Relaxed point defects in PtNb7 (P4/mmm)

Each is one defect in a periodic cell, named by the atoms that it adds and removes. Nearby atoms may have rearranged, and its site needn't be the most stable one. Unless it was free, the lattice is the bulk crystal's, which may come from another functional.

Cu in place of one Nb atom (CuNb41Pt6), relaxed in r2SCAN:
48
Lattice="-6.4987 6.4987 3.3327 -6.4987 -6.4987 3.3327 12.9974 0 3.3327" pbc="T T T"
Nb -1.631 -1.64 1.674
Nb 1.614 -1.618 1.664
Nb -1.614 1.618 1.668
Nb -6.449 -3.249 3.322
Cu -3.249 -3.249 3.333
Nb -0.05 -3.249 3.344
Nb 3.243 -3.249 3.333
Nb -3.249 -0.05 3.333
Nb 3.236 0.009 3.323
Pt 6.499 0 3.333
Nb 9.761 -0.009 3.342
Nb -6.5 3.249 3.334
Nb -3.249 3.249 3.333
Nb 0.001 3.249 3.332
Pt -0.009 -0.007 3.367
Nb -4.867 -4.859 4.991
Nb 1.619 -4.863 4.995
Nb 4.88 -4.863 5.003
Nb -1.663 -4.846 4.994
Nb -1.663 -1.653 4.994
Nb 8.162 -1.653 5.004
Nb -8.113 -1.618 5.001
Nb -4.867 -1.64 4.991
Nb 1.619 -1.636 4.995
Nb 4.88 -1.636 5.003
Nb -8.13 1.64 5.007
Nb -4.885 1.618 4.997
Nb -1.643 1.622 4.996
Nb 1.637 1.639 5.002
Nb 4.861 1.639 4.996
Nb 8.142 1.622 5.002
Nb -1.643 4.877 4.996
Nb 1.637 4.86 5.002
Nb 4.861 4.86 4.996
Pt 6.508 -0.007 6.631
Nb -3.258 -3.249 6.657
Nb -0.015 -3.249 6.652
Nb 3.256 -3.249 6.665
Nb -9.748 0.05 6.665
Pt -6.508 0.007 6.7
Nb -3.263 -0.009 6.656
Pt 0 0 6.665
Nb 3.263 0.009 6.675
Nb 0.015 3.249 6.679
Nb 3.258 3.249 6.674
Nb 1.643 -1.622 8.335
Nb 1.663 1.653 8.336
Pt 0.009 0.007 9.964

Cu in place of one Pt atom (CuNb42Pt5), relaxed in r2SCAN:
48
Lattice="-6.4987 6.4987 3.3327 -6.4987 -6.4987 3.3327 12.9974 0 3.3327" pbc="T T T"
Nb -1.62 -1.618 1.668
Nb 1.625 -1.617 1.665
Nb -1.62 1.624 1.668
Nb 1.625 1.623 1.665
Cu -6.493 -6.496 3.335
Nb -6.493 -3.256 3.335
Nb -3.252 -3.252 3.334
Nb 0.002 -3.247 3.338
Nb 3.255 -3.247 3.335
Pt -6.493 0.003 3.333
Nb -3.245 0.003 3.339
Nb 3.249 0.003 3.338
Pt 6.504 0.003 3.339
Nb 9.762 0.003 3.336
Nb -6.494 3.262 3.335
Nb -3.252 3.259 3.334
Nb 0.002 3.252 3.338
Pt 0.003 0.003 3.358
Nb -1.635 -4.865 5.001
Nb 1.645 -4.866 5.001
Nb 4.885 -4.877 5.003
Nb -8.135 -1.636 4.999
Nb -4.861 -1.636 5.002
Nb -1.639 -1.64 4.999
Nb 1.65 -1.641 5.003
Nb 4.872 -1.637 5.001
Nb 8.145 -1.636 5.002
Nb -8.134 1.642 4.998
Nb -4.862 1.642 5.002
Nb -1.639 1.646 4.999
Nb 1.65 1.647 5.003
Nb 4.872 1.643 5.001
Nb 8.145 1.642 5.002
Nb -1.635 4.871 5.002
Nb 1.645 4.871 5.001
Pt 0.007 0.003 6.645
Nb 3.262 -3.253 6.668
Nb -3.244 -3.246 6.668
Nb 0.009 -3.246 6.663
Nb -9.751 0.003 6.667
Pt -6.494 0.003 6.662
Nb -3.238 0.003 6.663
Nb 3.254 0.003 6.662
Nb 0.009 3.251 6.663
Nb 3.262 3.258 6.668
Nb -1.614 -1.617 8.336
Nb 1.629 -1.617 8.334
Nb 1.63 1.623 8.334
